Relaxed structures from a DFT study of the aqueous cleavage of the Si-Si bond of Si(OSiH3)3-SiH3 (a cluster model of silicon under its native oxide) by HF2⁻; 3 further explicit waters

They can include metastable forms and fragments. Learned potentials proposed many of the starting structures.

The reactants' complex (2 F, 19 H, 6 O and 5 Si atoms, charge -1, singlet), relaxed in B3LYP-D4 in a continuum of water:
32
pbc="F F F"
Si -0.36 -1.899 -1.799
O -0.522 -1 -0.405
Si -1.187 0.437 0.028
O -2.295 0.846 -1.095
Si -2.738 1.768 -2.39
O 0.025 1.545 -0.002
Si 0.335 3.162 0.217
Si -2.195 0.298 2.126
F 2.701 -3.63 0.565
F 3.179 -2.043 -1.005
O 0.652 -2.478 1.849
O 2.721 0.416 -0.082
O 2.089 -0.169 2.609
H -1.696 -2.09 -2.41
H 0.218 -3.201 -1.412
H 0.523 -1.188 -2.751
H -2.583 0.969 -3.627
H -1.873 2.971 -2.456
H -4.152 2.167 -2.216
H 1.22 3.315 1.392
H 1.005 3.673 -0.999
H -0.942 3.879 0.441
H -1.224 -0.161 3.148
H -3.339 -0.648 2.069
H -2.696 1.647 2.499
H 2.945 -2.843 -0.227
H 0.187 -2.039 1.115
H 1.392 -2.959 1.408
H 2.865 -0.485 -0.458
H 1.794 0.635 -0.281
H 2.384 0.09 1.707
H 1.566 -0.984 2.444

The products' complex (2 F, 19 H, 6 O and 5 Si atoms, charge -1, singlet), relaxed in B3LYP-D4 in a continuum of water:
32
pbc="F F F"
Si -0.412 0.257 2.535
O -0.204 0.463 0.904
Si 0.263 -0.619 -0.288
O -0.889 -1.604 -1.001
Si -1.404 -3.134 -0.631
O 1.861 -0.772 -0.711
Si 3.104 -1.697 -0.154
Si 2.525 2.591 1.093
F 0.488 -1.846 0.962
F 0.017 0.554 -1.476
O -2.478 -0.339 -2.919
O -3.468 1.915 -1.546
O -1.346 2.854 0.048
H 0.864 -0.06 3.215
H -0.916 1.554 3.046
H -1.418 -0.79 2.827
H -0.292 -4.111 -0.687
H -2.061 -3.189 0.695
H -2.402 -3.483 -1.672
H 4.308 -1.298 -0.925
H 2.849 -3.14 -0.385
H 3.37 -1.472 1.286
H 1.438 2.968 2.028
H 3.002 1.226 1.409
H 3.651 3.547 1.254
H 2.033 2.65 -0.303
H -1.87 -0.764 -2.272
H -0.726 3.341 -0.516
H -3.123 1.128 -2.021
H -3.178 -0.992 -3.067
H -0.873 2.022 0.276
H -2.713 2.237 -1.005

An intermediate (2 F, 19 H, 6 O and 5 Si atoms, charge -1, singlet), relaxed in B3LYP-D4 in a continuum of water:
32
pbc="F F F"
Si -2.987 -2.52 0.335
O -1.67 -1.736 -0.261
Si -0.221 -1.22 0.404
O 0.278 -0.489 -1.119
Si -0.441 -0.477 -2.592
O -0.268 0.288 1.168
Si -0.391 0.666 2.775
Si 1.674 -2.596 0.566
F -0.693 -1.974 1.971
F 2.226 4.883 0.544
O 2.585 0.883 -0.847
O 1.387 3.301 -1.081
O -1.08 2.475 -0.316
H -2.653 -3.886 0.808
H -3.631 -1.763 1.436
H -3.955 -2.635 -0.785
H 0.484 0.222 -3.523
H -1.732 0.261 -2.589
H -0.679 -1.845 -3.119
H -1.726 0.342 3.33
H -0.196 2.135 2.856
H 0.665 0.003 3.575
H 1.272 -4.028 0.696
H 2.462 -2.275 1.791
H 2.62 -2.521 -0.584
H 1.871 4.208 -0.133
H 3.183 0.629 -1.566
H 1.77 0.332 -0.979
H 0.455 3.044 -0.853
H 1.896 2.449 -1.03
H -0.82 1.641 0.141
H -1.687 2.203 -1.021

An intermediate (2 F, 19 H, 6 O and 5 Si atoms, charge -1, singlet), relaxed in B3LYP-D4 in a continuum of water:
32
pbc="F F F"
Si -2.643 -1.578 0.262
O -1.037 -1.402 0.68
Si -0.049 -0.515 1.603
O 1.097 0.197 0.733
Si 2.088 1.511 0.534
O -0.849 0.505 2.548
Si -1.586 1.948 2.881
Si -1.505 1.674 -1.523
F 0.684 -1.562 2.577
F 2.825 0.023 -2.438
O 3.197 -2.13 -0.81
O 0.56 -2.778 -1.356
O 0.559 -0.503 -2.865
H -3.475 -0.706 1.119
H -2.803 -1.233 -1.165
H -2.991 -2.999 0.484
H 1.683 2.25 -0.677
H 3.482 1.03 0.424
H 1.953 2.383 1.725
H -3.013 1.873 2.499
H -0.907 3.039 2.15
H -1.466 2.165 4.341
H -2.958 1.857 -1.962
H -1.812 1.388 -0.055
H -1.179 3.156 -1.344
H 1.778 -0.178 -2.64
H 3.172 -1.306 -1.345
H 3.308 -1.83 0.105
H 1.5 -2.639 -1.086
H 0.039 -2.485 -0.588
H 0.432 -1.344 -2.349
H -0.084 0.187 -2.462
